Relaxed surfaces of NbLiCu2S4 (P31)

Miller indices refer to the conventional cell with roughly a = 8.0 Å, c = 9.7 Å. A slab's termination, or an adsorbate's site, needn't be the most stable one. Unless it was free, the lattice is the bulk crystal's, which may come from another functional.

A (10-11) slab (24 Cu, 12 Li, 12 Nb and 48 S atoms), relaxed in r2SCAN with the first 30 atoms held:
96
Lattice="7.9386 0 0 0 23.9093 0 0 0 26.1374" pbc="T T F"
S 2.622 0.857 11.365
S 6.591 12.811 11.365
S 6.754 0.677 11.462
S 2.454 4.608 11.539
S 2.784 12.632 11.462
S 6.423 16.563 11.539
S 6.514 4.683 11.653
S 6.67 8.455 11.735
S 2.545 16.638 11.653
S 2.701 20.41 11.735
S 2.85 8.915 11.752
S 6.82 20.87 11.752
Cu 2.68 10.885 13.014
Cu 6.649 22.84 13.014
Li 2.406 2.641 13.066
Cu 6.741 6.53 13.123
Li 6.375 14.596 13.066
Cu 2.772 18.485 13.123
S 0.711 10.728 14.391
S 4.68 22.683 14.391
S 0.714 6.642 14.535
S 4.477 10.974 14.492
S 4.683 18.597 14.535
S 0.508 22.928 14.492
S 4.361 2.573 14.593
S 4.924 6.581 14.559
S 0.392 14.527 14.593
S 0.955 18.536 14.559
S 0.611 2.8 14.781
S 4.58 14.755 14.781
Cu 2.465 2.975 7.646
Cu 3.024 10.411 7.76
Li 2.634 16.269 8.358
S 0.601 2.71 8.828
S 4.389 3 8.757
S 1.08 10.532 8.792
S 4.547 14.67 8.898
S 0.526 14.93 8.885
S 4.288 18.369 8.898
S 4.951 22.493 8.946
S 0.432 6.529 8.99
S 4.836 10.601 9.01
S 0.834 22.545 9.049
S 4.547 6.774 9.172
S 0.563 18.704 9.207
Li 4.721 0.729 10.02
Li 0.758 12.76 10.021
Cu 0.74 0.681 10.119
Cu 4.674 12.715 10.125
Nb 6.523 14.758 10.099
Nb 2.535 2.777 10.173
Nb 6.804 22.614 10.224
Cu 0.488 4.613 10.264
Cu 4.436 4.799 10.347
Nb 6.526 6.603 10.317
Nb 2.863 10.669 10.295
Cu 4.455 16.552 10.326
Nb 2.529 18.579 10.349
Li 4.793 20.496 10.332
Li 0.821 8.481 10.36
Cu 0.495 16.728 10.404
Cu 4.742 8.676 10.479
Cu 0.798 20.699 10.485
Cu 0.776 8.695 15.636
Li 4.694 8.796 15.626
Li 0.714 20.741 15.599
Cu 4.699 20.678 15.613
Cu 4.446 0.631 15.781
Nb 2.569 10.779 15.82
Cu 0.51 12.601 15.838
Nb 6.544 22.741 15.789
Nb 6.787 6.726 15.856
Nb 2.813 18.686 15.916
Cu 0.502 0.816 15.96
Nb 2.56 2.646 16.037
Li 4.769 4.551 15.997
Cu 0.815 4.795 16.008
Cu 4.426 12.797 15.97
Nb 6.519 14.597 15.962
Li 0.84 16.537 15.996
Cu 4.717 16.703 16.03
S 2.659 8.813 16.949
S 2.773 20.711 16.976
S 6.555 20.808 16.988
S 6.385 0.669 17.148
S 6.814 8.73 17.07
S 2.526 0.642 17.182
S 2.445 12.638 17.152
S 2.707 4.548 17.279
S 6.468 12.636 17.261
S 2.838 16.893 17.317
S 6.878 4.982 17.422
S 6.623 16.432 17.414
Li 4.027 22.634 17.686
Cu 6.917 6.964 18.393
Cu 6.558 14.489 18.492

A (10-11) slab (12 Cu, 6 Li, 6 Nb and 24 S atoms), relaxed in r2SCAN with the first 15 atoms held:
48
Lattice="7.9386 0 0 3.9693 11.9547 0 0 0 25.9717" pbc="T T F"
S 2.622 0.857 11.256
S 6.754 0.677 11.353
S 2.454 4.608 11.43
S 6.514 4.683 11.544
S 6.67 8.455 11.626
S 10.789 8.915 11.643
Cu 10.619 10.885 12.906
Li 2.406 2.641 12.957
Cu 6.741 6.53 13.014
S 8.649 10.728 14.282
S 8.652 6.642 14.426
S 4.477 10.974 14.383
S 4.361 2.573 14.484
S 4.924 6.581 14.45
S 8.549 2.8 14.673
Cu 10.967 10.417 7.64
S 9.024 10.532 8.677
S 8.523 2.713 8.785
S 4.457 2.98 8.778
S 8.354 6.506 8.875
S 4.832 10.602 8.904
S 4.545 6.759 9.072
Li 4.717 0.847 9.893
Cu 0.699 0.764 10.008
Nb 2.543 2.799 9.98
Cu 8.405 4.583 10.167
Nb 6.523 6.597 10.2
Li 8.766 8.47 10.214
Nb 10.799 10.674 10.176
Cu 4.464 4.766 10.266
Cu 4.737 8.673 10.354
Cu 8.72 8.7 15.501
Li 4.649 8.781 15.511
Cu 4.446 0.636 15.658
Nb 6.787 6.726 15.734
Nb 10.516 10.795 15.681
Cu 0.5 0.82 15.847
Nb 2.561 2.648 15.924
Li 4.756 4.563 15.859
Cu 8.753 4.799 15.888
S 10.538 8.856 16.896
S 6.375 0.67 17.042
S 6.774 8.721 17.026
S 2.526 0.634 17.073
S 2.706 4.552 17.164
S 6.86 4.958 17.282
Li 8.08 10.79 17.577
Cu 6.867 6.911 18.288

A (20-21) slab (24 Cu, 12 Li, 12 Nb and 48 S atoms), relaxed in r2SCAN with the first 44 atoms held:
96
Lattice="7.9386 0 0 3.9693 20.7331 0 0 0 29.5069" pbc="T T F"
Nb 6.528 17.653 11.963
Li 2.406 5.339 12.388
Cu 8.414 15.664 12.37
Cu 4.476 15.886 12.462
S 8.652 9.588 12.716
S 10.789 20.248 12.664
S 4.924 9.536 12.756
Nb 10.508 13.912 12.775
S 6.67 19.801 12.772
Cu 8.661 11.9 13.246
Li 4.716 11.959 13.215
Cu 6.649 1.753 13.345
S 10.392 16.044 13.627
S 6.514 16.147 13.717
S 4.361 5.687 13.876
S 8.549 5.958 13.996
Nb 6.78 10.026 13.999
S 2.622 12.387 14.478
S 6.754 12.24 14.619
Cu 6.741 18.325 14.631
S 4.68 1.976 14.712
S 0.508 2.239 14.743
Li 4.786 7.986 14.689
Cu 8.721 8.195 14.679
Nb 2.558 6.147 15.206
Cu 4.445 4.157 15.613
Li 10.345 14.565 15.631
Cu 8.445 4.379 15.705
S 6.82 8.741 15.907
Nb 6.538 2.406 16.018
S 2.701 8.294 16.015
S 4.924 18.763 15.999
S 8.652 18.815 15.959
Cu 4.691 0.394 16.489
Li 0.746 0.453 16.458
Cu 6.649 10.98 16.588
S 6.423 4.538 16.87
S 2.545 4.641 16.96
S 4.361 14.914 17.119
S 8.549 15.184 17.239
Nb 6.78 19.253 17.242
S 6.591 0.88 17.721
S 2.784 0.734 17.862
Cu 2.772 6.818 17.874
S 8.476 8.136 7.48
S 4.532 8.421 7.644
S 4.489 4.656 8.221
S 8.535 4.358 8.423
Li 9.187 10.334 8.388
S 3.039 11.921 8.441
Cu 11.04 20.722 8.408
Cu 4.56 10.436 8.643
Nb 6.585 8.537 8.675
Cu 8.472 6.566 9.197
Cu 4.509 6.759 9.224
S 5.116 0.367 9.355
Nb 2.598 4.76 9.47
S 0.916 0.465 9.623
S 6.642 10.664 9.585
Li 4.843 2.922 9.869
Cu 0.76 2.817 10.147
Cu 2.601 12.909 10.284
S 2.519 6.853 10.446
S 6.556 7.025 10.454
S 8.345 17.208 10.675
Nb 6.868 0.868 10.8
S 4.561 17.487 10.801
S 2.764 3.232 11.21
Cu 6.741 9.149 11.375
Li 8.764 19.483 11.363
S 6.785 3.065 11.462
S 8.645 13.431 11.48
S 4.429 13.706 11.454
Cu 4.739 19.683 11.488
S 4.701 11.17 17.928
Li 4.748 17.191 17.914
Cu 8.762 17.434 17.874
S 8.443 11.38 18.002
Nb 10.497 15.35 18.491
Li 6.5 3.13 18.796
Cu 4.478 13.347 18.771
Cu 8.439 13.541 18.878
S 4.685 7.275 19.069
S 10.644 17.52 19.184
S 6.869 17.967 19.204
Nb 6.551 11.569 19.299
S 8.982 7.004 19.4
Cu 4.671 9.531 19.613
Cu 6.843 20.122 19.632
Li 8.653 9.463 19.673
S 6.408 13.714 20.089
S 10.464 13.707 20.114
Nb 2.938 7.571 20.473
S 6.535 9.997 20.946
Li 3.896 11.9 21.008
S 2.799 9.758 21.073

A (11-20) slab (18 Cu, 9 Li, 9 Nb and 36 S atoms), relaxed in r2SCAN with the first 34 atoms held:
72
Lattice="9.78 0 0 0 13.75 0 0 0 27.029" pbc="T T F"
Cu 4.784 3.475 11.359
S 2.687 10.165 11.392
Cu 5.024 10.363 11.39
S 5.947 8.227 11.494
S 2.427 3.349 11.594
Cu 1.524 5.549 11.606
S 8.947 5.816 11.597
Li 1.57 12.376 11.63
Li 8.09 1.334 11.7
Cu 8.284 8.13 11.666
S 8.912 12.746 11.838
S 5.561 4.535 13.337
Li 4.83 6.916 13.29
Nb 6.526 9.306 13.442
S 5.687 11.46 13.428
Nb 3.266 4.437 13.453
S 2.392 6.55 13.506
Cu 1.764 2.132 13.564
S 8.821 9.358 13.584
Nb 0.006 0.006 13.695
S 9.207 2.232 13.734
Cu 8.044 11.6 13.655
S 2.301 13.607 13.668
S 5.652 8.204 15.245
Cu 4.784 10.35 15.329
S 2.687 3.29 15.361
Cu 5.024 3.488 15.359
S 5.947 1.352 15.464
Cu 8.284 1.255 15.635
Li 1.57 5.501 15.599
S 2.427 10.224 15.564
Cu 1.524 12.424 15.575
S 8.947 12.691 15.567
Li 8.09 8.209 15.67
S 6.006 1.282 7.481
S 2.728 9.728 7.677
Cu 8.147 1.285 7.925
S 9.017 5.685 7.855
Cu 4.896 9.884 7.955
Li 1.527 5.002 8.076
Li 4.86 13.718 9.279
Nb 6.459 2.488 9.427
Nb 3.263 11.209 9.42
S 5.636 11.354 9.418
S 2.407 13.287 9.396
S 5.727 4.644 9.586
S 8.813 2.464 9.663
Cu 8.054 4.698 9.737
S 2.301 6.597 9.703
Nb 9.765 6.855 9.675
Cu 1.861 8.865 9.667
S 9.294 9.08 9.775
S 5.626 1.334 11.215
S 8.931 5.917 15.806
Li 4.832 0.03 17.236
S 5.572 11.394 17.238
S 5.81 4.553 17.327
Nb 6.562 2.397 17.44
S 8.894 2.41 17.495
Cu 8.136 4.646 17.542
Cu 1.765 8.968 17.51
Nb 3.217 11.305 17.457
S 2.37 13.406 17.492
S 2.3 6.693 17.61
Nb 9.729 6.891 17.715
S 9.219 9.1 17.707
Li 8.27 0.563 18.905
Cu 4.96 10.037 18.856
S 5.933 1.059 19.167
Cu 1.424 5.484 19.244
S 2.822 9.951 19.328
S 9.023 5.563 19.517
